Relaxed structures from a DFT study of interstitial H in amorphous In-Ga-Zn oxide (In:Ga:Zn = 1:4:1)

They can include metastable forms and reference structures, such as a clean host or a free molecule. Learned potentials proposed many of the starting structures, and made any amorphous part.

A periodic cell (Ga48HIn12O102Zn12, charge +1), relaxed in r2SCAN:
175
Lattice="12.9088 0 0 0 12.9088 0 0 0 12.9088" pbc="T T T"
In 2.738 10.077 0.025
O 8.095 1.155 0.146
O 10.882 9.274 0.344
In 1.257 0.147 0.43
O 6.888 6.132 0.409
O 4.841 10.842 0.444
Ga 7.057 4.216 0.635
O 12.403 1.273 0.762
Zn 10.762 0.197 1.025
O 12.879 3.772 0.966
Ga 1.018 5.312 1.139
Ga 6.256 9.726 1.078
Ga 8.883 6.561 1.169
O 7.836 10.695 1.218
O 12.844 11.474 1.206
Ga 4.577 12.579 1.165
O 10.039 2.132 1.254
O 4.293 6.827 1.35
In 11.907 7.828 1.503
O 8.657 4.758 1.615
O 3.774 2.372 1.746
O 2.817 12.492 1.676
O 6.866 2.793 1.811
Ga 8.381 1.648 2.039
Ga 11.683 2.726 2.046
O 2.361 9.672 2.005
O 0.709 6.841 2.095
Ga 6.053 7.028 2.051
O 7.764 7.799 2.063
O 10.265 6.985 2.37
O 5.612 0.229 2.542
O 5.444 8.881 2.508
O 2.082 4.716 2.596
Ga 0.731 10.476 2.58
O 9.291 12.793 2.69
Zn 3.661 5.778 2.936
Ga 2.632 3.068 2.995
Ga 8.39 11.095 2.991
Ga 3.651 9.001 3.101
O 12.683 9.03 3.116
In 5.423 2.281 3.153
O 11.11 4.049 3.242
Ga 9.263 4.256 3.285
O 11.804 1.386 3.51
O 5.59 5.981 3.5
O 1.725 1.624 3.605
Zn 2.686 12.819 3.617
O 8.68 2.505 3.717
O 2.915 7.426 3.786
Ga 0.912 7.634 3.815
O 9.485 9.927 3.826
In 9.026 7.841 3.894
O 1.267 11.533 3.948
Ga 10.541 0.173 4.12
O 4.062 3.609 4.141
O 6.964 11.098 4.135
O 8.73 5.635 4.402
Zn 5.659 12.421 4.363
O 4.176 10.115 4.455
Zn 6.096 9.434 4.613
O 11.447 11.585 4.624
Ga 0.283 1.616 4.721
Zn 12.174 4.654 4.702
O 12.768 6.441 4.796
O 6.098 1.399 5.031
O 7.23 7.935 5.016
Ga 6.057 6.524 5.227
O 3.874 12.733 5.22
O 1.416 8.516 5.446
O 0.281 3.239 5.545
Ga 10.548 10.124 5.497
Ga 0.277 11.419 5.503
O 10.363 8.248 5.555
O 9.74 0.632 5.691
In 8.024 1.806 5.673
Ga 2.965 7.509 5.8
Ga 3.939 4.335 5.881
O 4.793 7.745 5.91
Ga 3.459 11.012 5.91
O 0.383 0.347 6.062
Ga 11.708 7.18 6.069
Ga 8.976 5.304 6.177
O 2.689 5.682 6.216
O 5.633 4.989 6.252
O 10.801 5.495 6.383
Zn 4.523 1.349 6.508
O 8.24 3.647 6.464
O 12.297 10.13 6.532
O 3.124 2.891 6.683
O 1.808 10.98 6.664
O 9.519 10.922 6.88
Ga 1.386 3.355 7.05
Ga 0.979 9.331 7.247
O 4.685 10.433 7.157
O 7.79 6.014 7.404
Ga 9.984 12.645 7.363
Ga 6.782 4.159 7.625
Zn 5.361 8.599 7.564
O 5.852 2.514 7.658
O 12.543 7.58 7.707
O 2.454 8.127 7.661
Ga 0.387 0.371 7.909
O 8.641 1.052 7.96
O 0.439 4.649 7.952
Zn 11.393 4.786 8.054
In 1.613 6.294 8.165
O 11.54 0.039 8.333
O 4.435 0.349 8.296
O 0.956 2.102 8.396
O 7.052 8.763 8.435
O 11.077 2.956 8.534
Ga 5.019 11.538 8.579
Ga 8.017 7.255 8.714
O 9.603 8.227 8.679
In 8.561 10.143 8.654
O 6.862 11.602 8.685
Ga 9.406 2.427 9.003
O 8.364 3.879 9.036
O 4.687 7.535 9.085
Ga 11.263 7.599 9.06
Ga 5.156 1.834 9.221
O 1.495 12.665 9.234
O 5.937 4.606 9.35
O 2.958 5.056 9.286
O 1.287 9.739 9.309
Ga 7.816 0.064 9.425
O 9.358 11.898 9.472
Ga 12.573 2.783 9.564
Ga 4.575 5.8 9.593
O 10.964 5.857 9.592
In 3.106 8.744 9.712
O 4.366 10.515 10.004
Zn 2.252 1.247 10.17
O 1.388 7.026 10.234
O 6.646 1.266 10.261
Ga 1.113 11.244 10.306
O 3.829 2.292 10.4
Ga 7.487 4.625 10.407
O 7.61 6.516 10.426
In 10.97 12.8 10.494
O 9.417 1.443 10.606
O 11.612 8.357 10.691
O 12.42 1.413 10.811
Zn 1.774 5.087 10.817
O 0.2 3.995 10.877
O 12.323 11.319 11.021
O 8.841 9.63 11.212
Zn 5.697 10.474 11.329
O 4.891 6.172 11.44
Ga 0.351 7.853 11.471
In 11.192 5.355 11.59
O 7.145 11.806 11.595
Ga 6.487 7.132 11.775
Ga 10.076 8.454 11.774
O 3.239 8.405 11.851
O 2.077 11.717 11.854
Ga 6.671 0.649 12.029
O 10.87 3.401 12.005
O 7.997 3.798 11.957
O 1.793 1.871 12.188
Ga 9.318 2.438 12.239
H 5.12 4.757 12.201
Ga 12.761 2.642 12.288
O 6.285 8.843 12.335
O 9.694 6.752 12.395
Ga 8.642 11.029 12.4
O 10.258 11.938 12.53
O 4.962 0.729 12.62
In 3.801 2.517 12.55
O 12.585 6.505 12.637
Ga 3.553 6.761 12.624
O 0.663 9.278 12.572
O 5.33 3.937 12.708
O 2.328 5.373 12.666
Ga 12.103 10.533 12.666

A periodic cell (Ga48HIn12O102Zn12, charge +1), relaxed in HSE06:
175
Lattice="12.9088 0 0 0 12.9088 0 0 0 12.9088" pbc="T T T"
In 2.741 10.072 0.005
O 8.094 1.181 0.142
In 1.262 0.142 0.417
O 6.881 6.121 0.42
O 10.925 9.263 0.354
O 4.832 10.842 0.448
Ga 7.059 4.208 0.631
O 12.421 1.269 0.768
Zn 10.772 0.202 1.006
O 12.886 3.765 0.966
Ga 1.022 5.304 1.143
Ga 6.247 9.733 1.077
O 10.056 2.125 1.245
Ga 8.878 6.555 1.181
O 7.83 10.69 1.231
O 12.869 11.465 1.186
Ga 4.57 12.574 1.165
O 4.295 6.851 1.337
In 11.897 7.809 1.524
O 8.661 4.754 1.614
O 3.783 2.384 1.741
O 2.812 12.519 1.669
O 6.878 2.8 1.827
Ga 8.4 1.663 2.03
Ga 11.689 2.723 2.046
O 2.38 9.693 1.985
O 0.676 6.809 2.115
Ga 6.049 7.03 2.052
O 7.759 7.781 2.074
O 10.251 6.995 2.381
O 5.443 8.886 2.506
O 5.583 0.23 2.55
O 2.102 4.708 2.582
Ga 0.749 10.477 2.564
O 9.286 12.8 2.696
Zn 3.647 5.808 2.913
Ga 2.651 3.067 3
Ga 8.392 11.099 2.995
In 5.426 2.274 3.143
Ga 3.649 9.008 3.093
O 12.709 9.028 3.094
O 11.124 4.049 3.238
Ga 9.283 4.272 3.279
O 11.812 1.391 3.514
O 5.569 5.987 3.494
O 1.734 1.64 3.626
Zn 2.678 12.826 3.618
O 8.706 2.519 3.701
O 2.898 7.443 3.774
Ga 0.899 7.629 3.822
O 9.48 9.925 3.828
In 9.017 7.843 3.903
O 1.257 11.537 3.936
Ga 10.543 0.182 4.112
O 6.971 11.103 4.14
O 4.075 3.579 4.151
O 8.75 5.631 4.411
Zn 5.673 12.434 4.367
O 4.171 10.111 4.451
Zn 6.099 9.438 4.596
O 11.439 11.597 4.627
Ga 0.286 1.619 4.726
Zn 12.177 4.656 4.712
O 12.745 6.451 4.803
O 6.12 1.408 5.018
O 7.218 7.924 5.004
Ga 6.036 6.525 5.218
O 3.883 12.73 5.221
O 1.412 8.501 5.449
O 10.361 8.255 5.549
Ga 10.552 10.127 5.487
Ga 0.279 11.421 5.494
In 8.037 1.833 5.628
O 0.272 3.233 5.557
O 9.733 0.651 5.675
Ga 2.96 7.505 5.796
Ga 3.942 4.33 5.88
O 4.782 7.743 5.907
Ga 3.466 11.012 5.904
O 0.373 0.344 6.065
Ga 11.69 7.178 6.082
O 5.633 4.992 6.246
Ga 8.972 5.298 6.186
O 2.702 5.684 6.208
O 10.79 5.498 6.408
Zn 4.515 1.351 6.513
O 8.226 3.643 6.465
O 12.302 10.131 6.514
O 1.811 10.969 6.638
O 3.11 2.901 6.685
O 9.53 10.941 6.869
Ga 1.377 3.359 7.057
Ga 0.979 9.328 7.232
O 4.683 10.432 7.152
Ga 9.988 12.665 7.335
O 7.806 6.004 7.424
Ga 6.772 4.157 7.626
Zn 5.352 8.595 7.565
O 5.828 2.524 7.67
O 12.521 7.592 7.711
O 2.444 8.123 7.66
Ga 0.368 0.382 7.91
O 0.454 4.677 7.934
O 8.659 1.034 7.97
Zn 11.414 4.799 8.076
In 1.629 6.299 8.172
O 11.522 0.046 8.333
O 4.449 0.337 8.294
O 0.925 2.111 8.398
O 7.062 8.759 8.407
O 11.067 2.973 8.559
In 8.558 10.146 8.598
Ga 5.029 11.528 8.57
Ga 8.02 7.258 8.72
O 9.598 8.24 8.689
O 6.869 11.592 8.667
Ga 9.402 2.418 9.005
O 8.339 3.851 9.039
O 4.668 7.545 9.088
Ga 11.257 7.612 9.071
Ga 5.165 1.811 9.226
O 1.474 12.676 9.233
O 5.941 4.634 9.342
O 2.96 5.076 9.303
O 1.305 9.755 9.293
Ga 7.826 0.043 9.414
O 9.344 11.861 9.503
Ga 12.549 2.754 9.588
Ga 4.577 5.814 9.601
O 10.97 5.872 9.613
In 3.103 8.759 9.706
O 4.382 10.511 9.994
Zn 2.253 1.243 10.18
O 1.368 7.028 10.228
O 6.654 1.23 10.255
Ga 1.106 11.248 10.297
O 3.847 2.264 10.41
Ga 7.485 4.633 10.398
O 7.61 6.521 10.432
In 10.954 12.777 10.496
O 9.429 1.441 10.607
O 11.605 8.363 10.701
O 12.396 1.396 10.832
Zn 1.754 5.096 10.82
O 0.204 3.968 10.878
O 12.32 11.314 11.02
O 8.826 9.597 11.276
Zn 5.705 10.458 11.328
O 4.899 6.172 11.445
Ga 0.337 7.84 11.473
In 11.179 5.36 11.601
O 7.143 11.792 11.618
Ga 6.495 7.125 11.791
O 3.247 8.413 11.832
Ga 10.086 8.45 11.803
O 2.07 11.707 11.848
O 7.993 3.804 11.949
Ga 6.685 0.635 12.027
O 10.87 3.413 12.011
O 1.806 1.859 12.187
Ga 9.318 2.447 12.223
H 5.116 4.751 12.211
Ga 12.762 2.637 12.295
O 9.696 6.749 12.415
O 6.269 8.83 12.351
Ga 8.643 11.019 12.413
O 0.69 9.271 12.544
O 10.247 11.939 12.529
O 4.984 0.726 12.633
In 3.819 2.492 12.551
O 12.565 6.507 12.639
Ga 3.558 6.775 12.613
O 5.326 3.931 12.708
O 2.311 5.415 12.664
Ga 12.139 10.512 12.658

A periodic cell (Ga48In12O102Zn12), relaxed in r2SCAN:
174
Lattice="12.9088 0 0 0 12.9088 0 0 0 12.9088" pbc="T T T"
In 2.749 10.053 0.008
O 8.122 1.208 0.134
O 10.859 9.32 0.335
In 1.338 0.169 0.391
O 4.893 10.799 0.426
Ga 7.226 4.16 0.522
O 6.823 6.046 0.48
O 12.495 1.267 0.747
Zn 10.892 0.161 1.019
O 0.062 3.73 0.987
Ga 6.312 9.641 1.081
Ga 4.632 12.548 1.089
O 10.117 2.094 1.249
Ga 0.979 5.327 1.165
Ga 8.83 6.602 1.206
O 7.852 10.693 1.198
O 12.851 11.491 1.163
O 4.239 6.805 1.362
In 11.871 7.86 1.494
O 3.918 2.694 1.569
O 8.75 4.793 1.633
O 2.881 12.502 1.633
O 6.966 2.851 1.824
Ga 8.456 1.665 2.043
Ga 11.749 2.707 2.025
O 2.353 9.703 1.991
O 0.654 6.859 2.103
Ga 6 6.976 2.055
O 7.69 7.83 2.063
O 10.223 7.055 2.382
O 5.553 0.294 2.507
O 5.409 8.858 2.502
Ga 0.721 10.505 2.552
O 2.009 4.744 2.673
O 9.307 12.798 2.693
Ga 2.674 3.094 2.869
Zn 3.603 5.798 2.963
Ga 8.409 11.104 2.971
In 5.468 2.347 3.096
Ga 3.629 9.012 3.091
O 12.668 9.068 3.105
O 11.192 4.058 3.21
Ga 9.342 4.276 3.298
O 1.793 1.61 3.45
O 11.851 1.364 3.488
O 5.536 5.969 3.522
Zn 2.756 12.794 3.573
O 8.776 2.516 3.73
O 2.874 7.455 3.78
Ga 0.875 7.672 3.821
O 9.477 9.933 3.833
In 9.006 7.852 3.93
O 1.269 11.576 3.904
Ga 10.558 0.191 4.129
O 4.051 3.552 4.116
O 6.938 11.085 4.059
Zn 5.696 12.459 4.31
O 8.757 5.629 4.428
O 4.167 10.122 4.442
Ga 0.387 1.591 4.633
Zn 12.368 4.655 4.585
Zn 6.077 9.423 4.577
O 11.458 11.584 4.606
O 12.736 6.47 4.802
O 6.153 1.413 4.951
O 7.204 7.925 5.019
Ga 6.03 6.51 5.242
O 3.909 12.733 5.195
O 0.387 3.22 5.444
O 1.398 8.531 5.448
Ga 10.563 10.13 5.498
Ga 0.296 11.427 5.473
O 10.368 8.26 5.561
O 9.729 0.59 5.698
In 8.043 1.819 5.687
Ga 2.942 7.501 5.803
Ga 3.946 4.313 5.853
O 4.773 7.741 5.909
Ga 3.491 11.02 5.91
O 0.43 0.357 6.011
Ga 11.669 7.148 6.108
O 5.653 4.94 6.207
Ga 8.957 5.301 6.214
O 2.697 5.665 6.171
Zn 4.544 1.34 6.453
O 10.751 5.535 6.484
O 12.312 10.159 6.528
O 8.316 3.616 6.558
O 1.827 10.993 6.63
O 3.137 2.881 6.685
O 9.517 10.87 6.892
Ga 1.394 3.365 7.021
Ga 0.984 9.355 7.247
O 4.692 10.397 7.156
O 7.746 5.969 7.441
Ga 9.968 12.601 7.389
O 5.888 2.449 7.56
Zn 5.37 8.56 7.575
Ga 6.776 4.137 7.666
O 12.496 7.587 7.739
O 2.422 8.111 7.65
O 0.399 4.688 7.805
Ga 0.405 0.374 7.864
O 8.625 1.006 7.963
Zn 11.384 4.754 8.099
O 4.474 0.298 8.237
In 1.552 6.306 8.169
O 11.564 0.015 8.298
O 0.886 2.121 8.335
O 7.032 8.678 8.505
O 10.994 2.95 8.598
Ga 5.031 11.494 8.585
In 8.562 10.055 8.679
O 6.875 11.515 8.696
Ga 7.933 7.124 8.846
O 9.536 8.11 8.787
Ga 9.3 2.424 9.018
Ga 5.173 1.806 9.133
O 4.627 7.507 9.057
Ga 11.228 7.534 9.104
O 8.103 3.736 9.174
O 1.523 12.693 9.202
O 5.756 4.525 9.256
O 2.871 5.068 9.267
O 1.318 9.771 9.255
O 9.388 11.862 9.421
Ga 7.813 12.898 9.425
Ga 12.517 2.705 9.576
Ga 4.504 5.78 9.598
O 10.995 5.8 9.675
In 3.091 8.73 9.723
O 4.39 10.488 10.023
O 6.658 1.244 10.194
Zn 2.216 1.285 10.2
O 1.334 7.042 10.25
O 3.84 2.282 10.289
Ga 1.123 11.266 10.258
O 7.455 6.3 10.466
In 10.988 12.775 10.469
O 9.448 1.41 10.607
Ga 7.098 4.307 10.616
O 11.573 8.369 10.701
O 12.494 1.322 10.811
O 0.318 3.872 10.808
Zn 1.735 5.102 10.823
O 12.33 11.267 10.978
O 8.824 9.7 11.186
Zn 5.746 10.441 11.341
O 4.81 6.146 11.431
Ga 0.257 7.762 11.516
O 7.162 11.863 11.57
In 10.863 5.309 11.686
Ga 6.423 7.016 11.808
O 3.245 8.396 11.85
Ga 10.036 8.514 11.765
O 2.068 11.676 11.835
Ga 6.702 0.739 11.993
O 11.043 3.318 12.004
O 8.469 4.003 11.972
O 5.972 3.58 12.068
O 1.918 1.885 12.177
Ga 9.444 2.406 12.235
Ga 12.893 2.645 12.268
O 6.315 8.768 12.336
In 4.047 2.639 12.376
O 9.556 6.85 12.408
Ga 8.647 11.094 12.393
O 10.271 11.978 12.509
O 4.981 0.72 12.563
Ga 3.534 6.734 12.618
O 0.638 9.194 12.61
Ga 12.145 10.505 12.632
O 2.247 5.416 12.68
O 12.413 6.444 12.656

A periodic cell (Ga48HIn12O102Zn12, charge -1), relaxed in r2SCAN:
175
Lattice="12.9088 0 0 0 12.9088 0 0 0 12.9088" pbc="T T T"
In 3.12 10.094 0.01
In 1.337 0.034 0.25
O 8.206 1.233 0.283
O 10.574 9.345 0.357
Ga 7.355 4.048 0.632
O 6.751 5.84 0.631
O 12.618 1.233 0.707
O 5.003 10.796 0.661
O 0.221 3.65 0.94
Zn 11.105 0.072 1.051
Ga 0.767 5.4 1.075
O 12.76 11.464 1.127
Ga 6.36 9.554 1.151
Ga 4.624 12.52 1.17
O 10.278 2.007 1.285
Ga 8.769 6.597 1.267
O 7.797 10.784 1.268
O 4.136 6.797 1.37
In 11.813 7.978 1.478
O 2.816 12.315 1.491
O 3.949 2.94 1.575
O 8.895 4.776 1.669
O 2.367 9.621 1.899
Ga 11.894 2.681 2.001
O 7.052 2.8 1.987
Ga 5.897 6.926 2.05
O 7.599 7.818 2.073
Ga 8.618 1.708 2.16
O 0.47 6.808 2.189
O 10.18 7.113 2.379
Ga 0.804 10.534 2.462
O 5.358 8.813 2.603
O 4.912 0.359 2.816
O 1.803 4.734 2.844
O 9.274 12.854 2.843
Ga 2.658 3.131 2.872
Zn 3.432 5.853 2.949
Ga 8.384 11.164 3.031
O 11.468 4.14 3.103
O 12.672 9.161 3.091
In 5.458 2.413 3.175
Ga 3.58 9.06 3.153
Ga 9.64 4.378 3.327
O 11.969 1.36 3.443
O 1.877 1.572 3.393
O 5.4 5.916 3.521
Zn 2.924 12.805 3.502
O 9.086 2.624 3.766
O 2.749 7.501 3.78
O 9.454 9.946 3.808
Ga 0.777 7.756 3.852
O 1.405 11.557 3.855
In 8.985 7.865 3.954
Ga 10.653 0.257 4.149
Zn 0.11 4.767 4.144
O 6.879 11.112 4.073
O 3.991 3.499 4.187
O 8.922 5.659 4.466
Zn 6.049 9.406 4.526
O 4.123 10.188 4.508
O 11.533 11.599 4.46
Zn 5.737 12.537 4.479
Ga 0.491 1.612 4.604
O 6.443 1.426 4.803
O 12.73 6.495 4.86
O 7.142 7.857 4.963
Ga 5.915 6.497 5.213
O 0.524 3.267 5.349
Ga 10.639 10.165 5.38
Ga 0.345 11.436 5.38
O 3.966 12.794 5.412
O 10.406 8.305 5.512
O 1.354 8.596 5.48
In 8.233 1.9 5.648
O 9.982 0.784 5.753
Ga 2.829 7.461 5.814
O 4.658 7.742 5.822
Ga 3.892 4.306 5.889
O 0.458 0.359 5.953
Ga 3.473 11.077 6.004
O 2.6 5.624 6.12
O 5.585 4.959 6.247
Ga 11.615 7.117 6.152
Ga 8.89 5.367 6.275
O 12.302 10.223 6.473
O 8.234 3.681 6.58
O 9.55 11.067 6.645
Zn 4.352 1.325 6.687
O 1.776 11.054 6.662
O 3.101 2.916 6.8
O 10.591 5.711 6.777
Ga 1.337 3.415 7.016
Ga 0.946 9.38 7.246
O 4.504 10.414 7.365
Ga 10.052 12.702 7.39
O 7.65 5.983 7.514
Zn 5.227 8.583 7.465
O 5.795 2.436 7.568
Ga 6.719 4.132 7.702
O 2.372 8.072 7.66
Ga 0.497 0.304 7.807
O 0.318 4.696 7.827
O 12.408 7.648 7.795
O 7.065 8.867 7.783
O 8.673 0.982 8.007
Zn 11.32 4.748 8.232
In 8.541 10.203 8.243
O 0.883 2.078 8.267
In 1.391 6.358 8.261
O 11.661 12.888 8.295
O 4.441 0.254 8.492
Ga 7.791 7.408 8.633
O 10.986 2.919 8.653
O 9.466 8.284 8.652
O 6.935 11.6 8.699
Ga 5.104 11.46 8.764
O 4.644 7.485 8.983
Ga 9.294 2.374 9.073
Ga 11.064 7.553 9.123
Ga 5.224 1.808 9.208
O 8.116 3.71 9.221
O 1.374 9.756 9.223
O 1.556 12.67 9.22
O 5.756 4.501 9.32
O 2.815 5.179 9.294
O 9.473 11.767 9.352
Ga 12.535 2.588 9.556
Ga 4.491 5.776 9.606
In 3.192 8.793 9.684
Ga 7.901 12.834 9.695
O 10.837 5.828 9.765
Zn 2.293 1.294 10.138
O 6.743 1.416 10.212
O 4.764 10.249 10.155
Ga 1.12 11.219 10.246
O 3.878 2.35 10.335
O 1.017 6.959 10.293
O 7.144 7.65 10.322
In 11.036 12.686 10.432
O 9.489 1.317 10.645
O 0.491 3.688 10.737
Ga 7.057 4.006 10.697
O 12.521 1.22 10.81
O 11.292 8.364 10.773
Zn 6.422 9.431 10.842
Zn 1.671 5.131 10.857
O 12.345 11.17 10.988
H 7.356 5.529 11.105
O 8.441 9.779 11.421
O 4.754 6.051 11.459
O 7.405 12.241 11.494
Ga 12.881 7.659 11.57
In 10.563 5.222 11.747
Ga 6.486 6.746 11.833
O 3.066 8.386 11.793
Ga 9.716 8.541 11.803
O 2.112 11.498 11.786
O 11.142 3.261 11.969
Ga 6.74 1.03 12.074
O 1.989 1.768 12.141
O 8.607 3.856 12.076
Ga 0.07 2.591 12.23
O 6.129 3.21 12.184
Ga 9.602 2.27 12.315
In 4.012 2.573 12.434
O 9.277 6.835 12.392
Ga 8.591 11.281 12.507
O 10.328 11.963 12.537
Ga 3.491 6.77 12.6
O 6.107 8.451 12.608
Ga 11.962 10.431 12.634
O 5.053 0.73 12.72
O 2.135 5.516 12.71
O 12.2 6.289 12.726
O 0.281 8.98 12.806

A periodic cell (Ga48HIn12O102Zn12, charge -1), relaxed in HSE06:
175
Lattice="12.9088 0 0 0 12.9088 0 0 0 12.9088" pbc="T T T"
In 1.352 0.026 0.241
O 8.22 1.252 0.278
O 10.589 9.342 0.366
Ga 7.362 4.054 0.621
O 6.742 5.839 0.624
O 12.648 1.23 0.716
O 5.003 10.797 0.655
O 0.218 3.647 0.942
Zn 11.133 0.075 1.021
Ga 0.749 5.398 1.078
O 12.782 11.457 1.108
Ga 6.362 9.554 1.151
Ga 4.628 12.516 1.174
O 10.299 1.993 1.275
Ga 8.76 6.609 1.276
O 4.132 6.815 1.349
O 7.802 10.778 1.279
In 11.805 7.977 1.5
O 2.822 12.342 1.488
O 3.951 2.921 1.562
O 8.892 4.795 1.671
O 2.389 9.646 1.878
Ga 11.897 2.681 2.007
O 7.066 2.808 1.978
Ga 5.887 6.929 2.036
Ga 8.633 1.714 2.146
O 7.583 7.817 2.07
O 0.434 6.783 2.212
O 10.161 7.138 2.39
Ga 0.82 10.534 2.446
O 5.351 8.819 2.591
O 4.917 0.355 2.814
O 1.816 4.724 2.834
Ga 2.676 3.128 2.871
Zn 3.413 5.881 2.925
O 9.261 12.865 2.862
Ga 8.387 11.169 3.041
In 5.469 2.399 3.143
O 11.473 4.145 3.096
Ga 3.577 9.066 3.146
O 12.695 9.161 3.076
Ga 9.653 4.405 3.315
O 1.88 1.588 3.418
O 11.968 1.368 3.456
O 5.378 5.927 3.504
Zn 2.921 12.817 3.501
O 9.108 2.648 3.736
O 2.734 7.52 3.763
O 9.45 9.948 3.823
O 1.4 11.559 3.843
Ga 0.77 7.756 3.86
In 8.981 7.872 3.97
Zn 0.113 4.778 4.146
O 6.886 11.118 4.078
Ga 10.651 0.26 4.151
O 4.018 3.467 4.175
O 8.934 5.66 4.477
Zn 6.054 9.41 4.5
O 4.126 10.183 4.5
O 11.529 11.608 4.476
Zn 5.752 12.555 4.48
Ga 0.489 1.622 4.615
O 6.482 1.437 4.755
O 12.719 6.505 4.872
O 7.13 7.847 4.946
Ga 5.895 6.495 5.192
O 0.504 3.272 5.359
Ga 10.647 10.166 5.387
Ga 0.354 11.44 5.374
O 3.984 12.79 5.418
O 10.407 8.309 5.515
O 1.362 8.581 5.482
In 8.252 1.943 5.578
O 9.954 0.787 5.746
Ga 2.823 7.438 5.816
O 4.645 7.73 5.819
Ga 3.9 4.291 5.864
O 0.46 0.359 5.958
Ga 3.493 11.073 5.995
O 2.611 5.604 6.065
O 5.587 4.956 6.228
Ga 11.601 7.112 6.165
Ga 8.883 5.357 6.282
O 12.323 10.221 6.461
O 8.222 3.671 6.582
O 1.795 11.046 6.634
Zn 4.307 1.321 6.717
O 9.568 11.066 6.659
O 3.079 2.921 6.782
O 10.581 5.705 6.783
Ga 1.325 3.439 7.017
Ga 0.972 9.39 7.226
Zn 5.242 8.578 7.448
O 4.51 10.408 7.363
Ga 10.041 12.712 7.384
O 7.657 5.971 7.527
O 5.761 2.446 7.584
Ga 6.703 4.126 7.702
O 2.354 8.054 7.659
Ga 0.47 0.33 7.81
O 0.32 4.727 7.823
O 12.379 7.641 7.809
O 7.08 8.859 7.772
O 8.682 0.952 8.05
Zn 11.321 4.755 8.244
In 8.555 10.19 8.233
O 0.846 2.099 8.261
In 1.354 6.389 8.304
O 11.641 12.899 8.294
O 4.452 0.237 8.494
Ga 7.787 7.403 8.636
O 10.965 2.936 8.689
O 9.457 8.28 8.666
O 6.951 11.572 8.705
Ga 5.125 11.45 8.753
O 4.633 7.504 8.974
Ga 9.28 2.36 9.095
Ga 11.051 7.549 9.142
Ga 5.237 1.779 9.217
O 8.08 3.674 9.228
O 1.415 9.778 9.206
O 1.532 12.69 9.217
O 5.756 4.544 9.314
O 2.8 5.222 9.308
O 9.478 11.727 9.379
Ga 12.508 2.569 9.576
Ga 4.48 5.8 9.602
In 3.22 8.829 9.67
Ga 7.917 12.804 9.698
O 10.821 5.828 9.785
Zn 2.279 1.314 10.148
O 6.745 1.369 10.214
O 4.778 10.259 10.152
Ga 1.125 11.227 10.238
O 3.898 2.328 10.345
O 0.947 6.933 10.31
O 7.129 7.64 10.319
In 11.032 12.662 10.43
O 9.506 1.31 10.66
O 0.524 3.637 10.737
Ga 7.038 4.034 10.693
O 12.5 1.203 10.823
O 11.277 8.361 10.787
Zn 6.432 9.427 10.85
Zn 1.646 5.126 10.864
O 12.354 11.156 10.982
H 7.383 5.54 11.115
O 4.744 6.068 11.453
O 8.439 9.759 11.457
O 7.435 12.229 11.507
Ga 12.845 7.638 11.597
In 10.541 5.221 11.757
Ga 6.472 6.751 11.836
O 3.067 8.399 11.768
Ga 9.719 8.536 11.827
O 2.112 11.486 11.785
O 11.153 3.273 11.968
Ga 6.769 1.009 12.069
O 2.005 1.75 12.144
O 8.622 3.867 12.079
Ga 0.073 2.582 12.24
O 6.138 3.218 12.17
Ga 9.614 2.28 12.307
In 4.037 2.539 12.432
O 9.274 6.836 12.407
Ga 8.608 11.264 12.521
O 10.34 11.947 12.539
Ga 3.477 6.784 12.586
O 6.103 8.453 12.612
Ga 11.979 10.416 12.63
O 5.091 0.726 12.739
O 2.104 5.558 12.71
O 12.166 6.279 12.749
O 0.269 8.953 12.822
In 3.14 10.092 12.9
